Relaxed surfaces of Er3Zn4Si4 (Immm)

Miller indices refer to the conventional cell with roughly a = 4.0 Å, b = 4.0 Å, c = 24.4 Å. A slab's termination, or an adsorbate's site, needn't be the most stable one. Unless it was free, the lattice is the bulk crystal's, which may come from another functional.

A (114) slab (12 Er, 16 Si and 16 Zn atoms), relaxed in r2SCAN:
44
Lattice="5.6737 0 0 2.7278 13.4356 0 0 0 24.3125" pbc="T T F"
Si 4.421 4.929 7.652
Si 2.738 8.689 7.805
Zn 6.838 12.404 8.053
Zn 2.852 3.124 8.151
Zn 5.959 3.118 8.176
Er 1.555 5.937 8.203
Er 5.767 9.75 8.333
Er 1.54 0.249 8.597
Zn 4.272 7.079 8.584
Si 2.93 10.884 8.591
Si 4.395 1.242 8.723
Si 1.588 3.822 10.298
Si 5.76 7.567 10.362
Zn 4.261 11.287 10.538
Er 4.396 4.851 10.721
Zn 3.092 1.928 10.836
Zn 5.774 1.921 10.831
Er 2.944 8.63 10.852
Er 7.175 12.404 11.008
Zn 1.532 5.949 11.246
Si 5.791 9.687 11.315
Si 1.604 0.015 11.472
Si 4.451 2.642 12.841
Si 2.992 6.406 12.997
Zn 7.251 10.144 13.066
Er 1.608 3.689 13.305
Zn 0.282 0.737 13.481
Zn 2.963 0.73 13.477
Er 5.839 7.464 13.46
Er 4.387 11.242 13.592
Zn 4.522 4.806 13.774
Si 3.023 8.527 13.951
Si 7.195 12.271 14.015
Si 1.66 1.416 15.589
Er 4.515 2.409 15.715
Si 5.853 5.209 15.722
Zn 4.511 9.014 15.729
Er 3.016 6.344 15.98
Er 7.228 10.156 16.11
Zn 2.824 12.975 16.136
Zn 5.931 12.97 16.161
Zn 1.945 3.69 16.26
Si 6.045 7.405 16.508
Si 4.362 11.165 16.66

A (107) slab (12 Er, 16 Si and 16 Zn atoms), relaxed in r2SCAN:
44
Lattice="4.0503 0 0 -2.0251 18.4856 0 0 0 24.4215" pbc="T T F"
Si 0 1.441 7.702
Zn 0 3.877 7.859
Zn 2.026 9.21 7.865
Si 0.001 14.635 7.895
Er 2.026 12.588 8.293
Er 0.001 7.186 8.382
Er 0.001 17.866 8.434
Si 0.001 10.301 8.541
Si 2.026 5.035 8.554
Zn 2.026 15.527 8.624
Zn 2.025 2.469 8.864
Zn 0.001 1.114 10.222
Si 0 11.769 10.403
Si 2.025 17.073 10.43
Zn 2.025 6.402 10.528
Er 2.025 9.542 10.842
Er 0 14.83 10.914
Er 0 4.21 10.975
Si 0 7.257 11.345
Zn 2.026 12.515 11.284
Si 2.026 2.023 11.378
Zn 0 18.033 11.546
Zn 2.025 16.502 12.875
Si 2.024 14.026 13.044
Zn 2.025 3.534 13.138
Si 0 8.792 13.077
Er 0 11.839 13.446
Er 0 1.219 13.507
Er 2.025 6.506 13.579
Zn 2.025 9.647 13.893
Si 0 4.28 14.019
Si 0 17.462 13.991
Zn -0.001 14.935 14.199
Zn 2.025 13.58 15.558
Zn 2.024 0.522 15.798
Si -0.001 5.747 15.881
Si 2.025 11.014 15.867
Er -0.001 8.863 16.039
Er 2.025 16.668 15.987
Er 2.024 3.461 16.129
Si -0.001 1.413 16.527
Zn 2.025 6.839 16.557
Zn 0 12.172 16.563
Si 0 14.608 16.72

A (116) slab (30 Er, 40 Si and 40 Zn atoms), relaxed in r2SCAN:
110
Lattice="11.3474 0 0 -0.1635 14.8573 0 0 0 26.9054" pbc="T T F"
Er 0.051 0.034 7.876
Zn 1.244 2.655 7.938
Si 8.731 0.917 8.103
Si 2.718 0.897 8.229
Zn 6.728 2.173 8.188
Si 1.386 8.557 8.448
Si 7.085 8.518 8.473
Er 9.833 3.652 8.636
Zn 2.949 6.702 8.646
Er 4.137 3.832 8.653
Zn 5.548 6.644 8.653
Zn 8.574 6.616 8.691
Zn 11.163 6.685 8.662
Si 7.031 4.605 8.875
Si 1.37 4.787 8.88
Si 11.171 12.324 9.144
Er 4.251 9.427 9.174
Er 9.898 9.401 9.191
Si 5.428 12.209 9.249
Zn 4.667 1.122 9.564
Zn 1.283 10.522 9.715
Zn 6.962 10.496 9.744
Er 8.41 13.243 9.907
Er 2.758 13.31 9.904
Zn 9.826 1.035 10.215
Si 5.524 14.084 10.611
Si 11.174 14.125 10.682
Er 1.484 2.055 10.807
Si 4.253 6.988 10.85
Er 7.174 2.133 10.937
Si 9.906 6.981 10.874
Zn 0.08 5.043 11.087
Zn 2.787 5.008 11.089
Zn 5.726 5.006 11.089
Zn 8.45 5.006 11.069
Si 4.28 2.91 11.339
Si 9.994 3.02 11.448
Er 1.388 7.917 11.469
Er 7.066 7.921 11.486
Si 2.759 10.663 11.563
Si 8.455 10.653 11.572
Zn 4.196 8.914 12.173
Zn 9.903 8.919 12.165
Er -0.048 11.609 12.251
Er 5.628 11.592 12.292
Zn 1.387 14.317 12.4
Zn 7.054 14.319 12.376
Si 2.798 12.543 12.913
Si 8.461 12.535 12.932
Er 4.355 0.417 12.992
Er 10.026 0.42 13.108
Si 7.132 5.359 13.146
Si 1.462 5.377 13.153
Zn 2.903 3.365 13.427
Zn 5.661 3.363 13.399
Zn 0.042 3.37 13.479
Zn 8.632 3.372 13.506
Si 1.484 1.358 13.753
Si 7.161 1.377 13.759
Er 4.267 6.315 13.797
Er 9.939 6.318 13.914
Si -0.015 9.05 13.992
Si 5.668 9.057 13.973
Zn 1.396 7.276 14.505
Zn 7.076 7.273 14.53
Er 8.501 10 14.614
Er 2.83 9.984 14.654
Zn 4.227 12.674 14.74
Zn 9.934 12.679 14.733
Si 0.023 10.929 15.342
Si 5.675 10.94 15.333
Er 1.394 13.676 15.437
Er 7.064 13.672 15.42
Si 4.299 3.715 15.457
Si 10.014 3.826 15.566
Zn 0.159 1.727 15.817
Zn 2.866 1.692 15.819
Zn 5.843 1.729 15.837
Zn 8.568 1.73 15.816
Er 7.119 4.602 15.968
Si 4.223 14.611 16.031
Er 1.462 4.68 16.099
Si 9.877 14.605 16.056
Si 2.956 7.468 16.223
Si 8.606 7.509 16.295
Zn 4.467 5.701 16.691
Er 0.024 8.282 17.001
Er 5.72 8.349 16.999
Zn 1.499 11.07 17.19
Zn 7.168 11.097 17.161
Zn 9.627 5.613 17.341
Si 8.702 9.383 17.656
Er 4.232 12.192 17.714
Er 9.879 12.166 17.732
Si 2.958 9.269 17.761
Si 1.576 1.948 18.026
Si 7.262 2.13 18.03
Zn 3.13 0.051 18.243
Zn 5.719 0.119 18.214
Zn 11.344 0.033 18.259
Zn 8.745 0.091 18.253
Er 10.156 2.903 18.253
Er 4.46 3.084 18.27
Si 7.044 13.075 18.432
Si 1.397 13.036 18.457
Zn 7.565 4.563 18.717
Si 0.227 5.838 18.677
Si 5.562 5.818 18.803
Zn 1.702 4.081 18.968
Er 2.895 6.701 19.03

A (110) slab (12 Er, 16 Si and 16 Zn atoms), relaxed in r2SCAN:
44
Lattice="5.6737 0 0 -2.8368 12.1793 0 0 0 26.6253" pbc="T T F"
Si -1.404 7.451 7.734
Er 1.382 8.462 7.905
Zn -1.66 9.765 7.891
Zn 0.188 5.931 8.877
Zn 2.721 5.936 8.868
Si 0.085 11.016 8.906
Si 2.691 1.141 9.034
Er -2.787 12.134 9.129
Si 4.31 4.604 10.234
Zn 4.213 2.259 10.412
Er 1.476 3.446 10.406
Si 1.468 7.535 10.601
Er -1.38 8.603 10.597
Zn 1.32 9.874 10.624
Si 0.026 1.147 11.852
Zn -0.029 6.052 11.858
Zn 2.994 6.066 11.858
Si 2.906 11.008 11.897
Er 0.046 12.17 11.887
Er 4.327 3.483 13.209
Si 1.503 4.62 13.186
Zn 1.483 2.292 13.274
Si -1.339 7.56 13.439
Er 1.511 8.696 13.417
Zn -1.319 9.887 13.351
Er 0.118 0.009 14.738
Si 2.931 1.171 14.728
Zn 0.192 6.127 14.768
Zn 2.843 6.113 14.767
Si 0.137 11.032 14.773
Zn 4.517 2.305 16.001
Er 1.544 3.577 16.028
Si 4.37 4.644 16.024
Er -1.312 8.733 16.219
Zn 1.624 9.921 16.214
Si 1.528 7.575 16.391
Er 2.95 0.045 17.497
Si -2.528 11.038 17.591
Si 0.079 1.163 17.719
Zn -0.025 6.249 17.749
Zn 3.116 6.244 17.757
Zn 1.823 2.414 18.734
Er 4.455 3.717 18.721
Si 1.567 4.728 18.891

A (017) slab (24 Er, 32 Si and 32 Zn atoms), relaxed in r2SCAN:
88
Lattice="7.9464 0 0 1.9866 18.6894 0 0 0 25.8378" pbc="T T F"
Er 0.001 0.004 7.739
Si 1.343 2.394 7.942
Si 6.597 2.392 7.943
Zn 2.113 4.677 8.266
Zn 5.834 4.681 8.26
Si 7.954 12.689 8.438
Zn 3.97 10.26 8.534
Zn 7.949 10.267 8.53
Si 3.966 12.683 8.455
Er 3.974 6.93 9.057
Er 7.945 6.933 9.055
Er 5.962 14.729 9.137
Er 1.986 14.788 9.127
Zn 4.001 17.113 9.09
Zn 7.917 17.113 9.084
Si 5.964 9.105 9.247
Si 1.981 9.105 9.253
Zn 1.981 11.683 9.644
Zn 5.965 11.677 9.631
Si 1.962 0.817 9.671
Si 5.985 0.814 9.673
Er 3.973 3.069 10.188
Er 7.945 3.151 10.424
Si 5.954 5.349 10.644
Si 1.989 5.35 10.643
Zn 3.971 13.156 10.972
Zn 7.949 13.157 10.956
Si 3.978 15.718 11.075
Si 7.943 15.718 11.071
Zn 1.988 7.676 11.155
Zn 5.96 7.677 11.153
Er 1.99 17.977 11.525
Er 5.959 17.975 11.476
Er 3.972 9.967 11.654
Er 7.947 9.963 11.666
Zn 2.003 1.577 11.904
Zn 5.943 1.574 11.904
Si 5.969 12.211 12.148
Si 1.977 12.215 12.154
Zn 1.982 14.721 12.324
Zn 5.965 14.718 12.316
Si 2.017 3.871 12.463
Si 5.929 3.87 12.464
Er 7.946 6.135 12.92
Er 3.974 6.154 12.918
Si 1.956 8.418 13.375
Si 5.99 8.419 13.373
Zn 3.978 16.257 13.513
Zn 7.941 16.26 13.522
Si 1.996 0.073 13.684
Si 5.951 0.078 13.69
Zn 1.97 10.712 13.934
Zn 5.977 10.714 13.934
Er 3.972 2.326 14.172
Er 7.948 2.321 14.184
Er 3.97 13.001 14.313
Er 7.947 13.003 14.361
Zn 1.985 4.613 14.683
Zn 5.96 4.611 14.684
Si 1.981 15.26 14.763
Si 5.964 15.26 14.767
Zn 1.988 17.821 14.866
Zn 5.958 17.821 14.882
Si 1.984 6.938 15.194
Si 5.965 6.939 15.194
Er 3.974 9.137 15.414
Er 7.946 9.22 15.65
Zn 1.993 0.606 16.194
Zn 5.954 0.612 16.206
Si 2.011 11.471 16.167
Si 5.934 11.475 16.165
Si 1.992 3.183 16.585
Si 5.955 3.183 16.591
Zn 1.958 13.865 16.748
Er 3.974 16.19 16.711
Er 7.944 16.249 16.701
Er 3.974 5.355 16.783
Er 7.946 5.359 16.781
Zn 5.989 13.864 16.754
Zn 3.971 2.021 17.308
Zn 7.949 2.028 17.303
Si 1.994 18.295 17.382
Si 5.952 18.289 17.4
Zn 1.86 7.611 17.572
Zn 6.085 7.607 17.578
Si 2.63 9.895 17.896
Si 5.322 9.896 17.895
Er 3.972 12.284 18.098

A (112) slab (12 Er, 16 Si and 16 Zn atoms), relaxed in r2SCAN with the first 15 atoms held:
44
Lattice="5.6737 0 0 -0.0545 12.5052 0 0 0 26.2553" pbc="T T F"
Er 1.5 7.512 11.257
Zn 4.337 8.667 11.526
Zn 2.946 4.631 12.042
Zn 0.109 4.658 12.049
Zn 4.392 0.621 12.565
Er 1.555 1.776 12.834
Si 4.392 2.879 13.09
Si 0.109 9.451 13.165
Er 2.946 10.575 13.427
Si 0.109 11.7 13.689
Si 1.555 5.767 13.763
Er 4.392 6.869 14.02
Zn 1.555 8.024 14.289
Zn 0.163 3.988 14.805
Zn 3 4.014 14.811
Si 5.463 10.684 7.722
Er 2.852 11.796 8.053
Si 5.527 0.441 8.199
Si 1.516 6.94 8.253
Er 4.336 8.026 8.575
Zn 1.373 9.239 8.717
Zn 3.058 5.265 9.139
Zn 5.642 5.255 9.125
Zn 1.39 1.263 9.795
Er 4.354 2.449 10.055
Si 1.525 3.598 10.158
Si 2.865 10.074 10.374
Er 0.063 11.193 10.728
Si 2.867 12.357 10.904
Si 4.356 6.404 11.039
Zn 1.697 12.485 15.218
Er 4.448 1.234 15.56
Si 1.602 2.252 15.782
Si 2.933 8.761 16.086
Er 0.103 9.973 16.143
Si 4.442 5.087 16.684
Er 1.613 6.118 16.659
Si 2.889 11.035 16.682
Zn 4.699 7.436 16.978
Zn 0.324 3.451 17.755
Zn 2.895 3.472 17.763
Zn 4.627 12.015 17.937
Er 1.659 0.796 18.206
Si 4.457 1.74 18.61

A (013) slab (18 Er, 24 Si and 24 Zn atoms), relaxed in r2SCAN:
66
Lattice="7.9464 0 0 1.9866 13.6105 0 0 0 26.1531" pbc="T T F"
Er 7.945 0.386 7.847
Er 7.946 4.045 8.296
Er 3.975 4.113 8.26
Zn 3.264 11.525 8.51
Zn 8.655 11.526 8.507
Si 2.026 2.051 8.839
Si 5.923 2.055 8.843
Zn 3.957 7.266 8.818
Zn 7.964 7.26 8.807
Si 1.987 5.944 9.087
Si 5.961 5.98 9.068
Si 3.958 9.522 9.625
Si 7.959 9.527 9.606
Si 4.1 13.477 9.733
Si 7.823 13.479 9.737
Zn 1.975 3.926 10.349
Zn 5.971 3.949 10.345
Zn 1.979 8.2 10.387
Zn 5.965 8.247 10.354
Er 5.964 11.41 10.876
Er 7.945 1.843 11.225
Er 3.977 1.867 11.229
Er 1.99 11.327 11.174
Er 3.964 5.795 11.66
Er 7.954 5.802 11.661
Zn 3.996 9.072 12.118
Zn 7.929 9.104 12.123
Zn 3.958 13.358 12.101
Zn 7.966 13.359 12.108
Si 1.973 3.782 12.659
Si 5.973 3.78 12.654
Si 1.955 7.728 12.876
Si 5.995 7.715 12.861
Si 4.005 11.307 13.277
Si 7.911 11.319 13.292
Si 2 1.642 13.494
Si 5.947 1.644 13.499
Zn 5.94 5.675 14.045
Zn 5.977 9.93 14.03
Zn 1.964 9.962 14.035
Zn 2.002 5.676 14.052
Er 1.995 13.24 14.493
Er 5.953 13.232 14.492
Er 3.975 3.581 14.928
Er 7.943 3.557 14.924
Er 3.97 7.708 14.979
Er 7.942 7.624 15.277
Zn 1.998 1.498 15.804
Zn 5.948 1.475 15.808
Zn 3.981 10.834 15.766
Zn 7.941 10.787 15.8
Si 1.859 5.558 16.42
Si 6.083 5.555 16.416
Si 2.002 9.512 16.528
Si 5.948 9.508 16.547
Si 3.973 13.09 17.066
Si 7.945 13.054 17.085
Si 1.947 3.372 17.314
Si 5.997 3.368 17.31
Zn 2.003 11.769 17.335
Zn 5.942 11.774 17.346
Zn 2.696 7.509 17.643
Zn 5.252 7.508 17.646
Er 7.945 1.311 17.893
Er 3.974 1.379 17.857
Er 3.974 5.037 18.306

A (116) slab (15 Er, 20 Si and 20 Zn atoms), relaxed in r2SCAN with the first 20 atoms held:
55
Lattice="5.6737 0 0 -0.1635 14.8573 0 0 0 26.7568" pbc="T T F"
Si 4.283 2.964 11.441
Er 1.391 7.948 11.463
Si 2.782 10.662 11.629
Zn 4.228 8.92 12.142
Er -0.054 11.608 12.29
Zn 1.337 14.297 12.439
Si 2.782 12.555 12.952
Er 4.337 0.412 13.118
Si 1.446 5.395 13.139
Zn 0.054 3.356 13.445
Zn 2.891 3.379 13.461
Si 1.5 1.34 13.766
Er 4.283 6.323 13.788
Si 0 9.037 13.954
Zn 1.446 7.295 14.467
Er 2.837 9.984 14.615
Zn 4.228 12.673 14.764
Si 0 10.931 15.277
Er 1.391 13.645 15.443
Si 4.337 3.771 15.464
Zn 1.26 2.557 7.91
Er -0.113 14.853 7.872
Si 2.881 0.813 8.15
Si 1.427 8.561 8.445
Er 4.24 3.661 8.634
Zn 5.556 6.659 8.636
Zn 2.958 6.659 8.664
Si 1.427 4.704 8.903
Er 4.245 9.393 9.18
Si 5.488 12.302 9.153
Zn 1.287 10.506 9.767
Er 2.706 13.251 9.968
Zn 4.193 1.034 10.146
Si 5.508 14.121 10.67
Er 1.441 2.029 10.812
Si 4.271 6.983 10.841
Zn 0.082 5.002 11.075
Zn 2.806 5.005 11.071
Zn 0.206 1.713 15.827
Zn 2.929 1.693 15.809
Er 1.413 4.632 15.955
Si 4.258 14.587 16.081
Si 2.922 7.473 16.271
Er -0.001 8.288 16.992
Zn 1.483 11.063 17.138
Zn 4.007 5.56 17.207
Si 3.03 9.358 17.615
Er 4.227 12.12 17.736
Si 1.711 2.024 18.041
Zn 3.16 0.032 18.248
Er 4.645 2.955 18.246
Zn 0.103 0.05 18.252
Si 1.428 13.019 18.443
Si 0.241 5.836 18.549
Zn 2.021 4.372 18.703

A (011) slab (18 Er, 24 Si and 24 Zn atoms), relaxed in r2SCAN:
66
Lattice="7.9464 0 0 1.9866 12.3466 0 0 0 27.2662" pbc="T T F"
Er 7.954 0.158 7.945
Zn 3.331 9.863 7.932
Zn 8.612 9.911 7.922
Si 3.96 7.556 8.393
Si 7.954 7.65 8.447
Zn 1.953 6.261 8.639
Zn 5.989 6.266 8.596
Si 2.035 1.577 9.293
Si 5.919 1.578 9.295
Er 7.937 3.81 9.261
Er 3.98 3.938 9.253
Si 4.088 11.557 9.633
Si 7.829 11.566 9.632
Er 5.961 9.227 10.12
Er 1.981 9.144 10.401
Zn 3.986 6.711 10.703
Zn 7.935 6.708 10.705
Si 1.982 5.182 10.938
Si 5.966 5.188 10.931
Zn 1.96 2.883 11.282
Zn 5.981 2.887 11.282
Er 3.972 0.701 11.592
Er 7.947 0.658 11.591
Zn 3.996 10.789 11.904
Zn 7.927 10.796 11.903
Si 3.999 8.497 12.419
Si 7.918 8.509 12.414
Zn 5.965 6.984 12.638
Zn 1.979 7.002 12.656
Er 3.977 4.383 13.088
Er 7.943 4.395 13.083
Si 1.983 2.137 13.486
Si 5.967 2.137 13.486
Si 3.977 12.203 13.78
Si 7.939 12.203 13.781
Er 5.963 9.945 14.183
Er 1.983 9.956 14.178
Zn 3.981 7.337 14.61
Zn 7.941 7.356 14.628
Si 1.961 5.843 14.847
Si 5.988 5.831 14.852
Zn 5.979 3.543 15.364
Zn 1.964 3.551 15.362
Er 3.972 1.335 15.676
Er 7.947 1.292 15.675
Zn 4 11.457 15.984
Zn 7.925 11.453 15.984
Si 3.978 9.158 16.329
Si 7.94 9.151 16.335
Zn 1.974 7.628 16.563
Zn 5.971 7.631 16.561
Er 3.979 5.195 16.865
Er 7.945 5.112 17.146
Si 1.872 2.782 17.633
Si 6.078 2.774 17.634
Si 1.938 0.416 17.973
Si 6 0.415 17.971
Er 1.98 10.402 18.013
Er 5.969 10.53 18.005
Zn 4.007 8.079 18.627
Zn 7.917 8.074 18.67
Si 5.952 6.69 18.819
Si 2 6.783 18.874
Er 3.965 1.835 19.322
Zn 5.294 4.428 19.344
Zn 2.629 4.477 19.335

A (103) slab (9 Er, 12 Si and 12 Zn atoms), relaxed in r2SCAN:
33
Lattice="4.0503 0 0 -2.0251 13.5593 0 0 0 26.5005" pbc="T T F"
Er 2.025 1.727 8.031
Si 0 11.909 8.516
Zn -0.001 3.795 8.56
Zn 2.025 13.032 8.853
Si 2.025 4.878 9.276
Er 2.025 10.19 9.67
Si 0 1.536 10.002
Zn 2.025 7.019 10.383
Zn 2.025 2.892 10.684
Si 0 8.181 10.765
Er 0 13.201 11.199
Er 0 5.18 11.635
Si 0 10.198 11.958
Zn 0 2.028 12.427
Zn 2.025 11.185 12.557
Si 2.025 3.326 13.068
Er 2.025 8.32 13.25
Si 2.025 13.314 13.432
Zn 2.025 5.456 13.944
Zn 2.025 1.053 14.074
Si 0 6.442 14.542
Er 0 11.461 14.865
Er 0 3.439 15.301
Si 0 8.459 15.736
Zn 0 0.189 15.816
Zn 2.026 9.622 16.117
Si 2.025 1.545 16.499
Er 2.025 6.451 16.83
Si 2.026 11.762 17.224
Zn 2.025 3.608 17.647
Zn 0.001 12.845 17.941
Si 0 4.731 17.984
Er 0 1.354 18.469
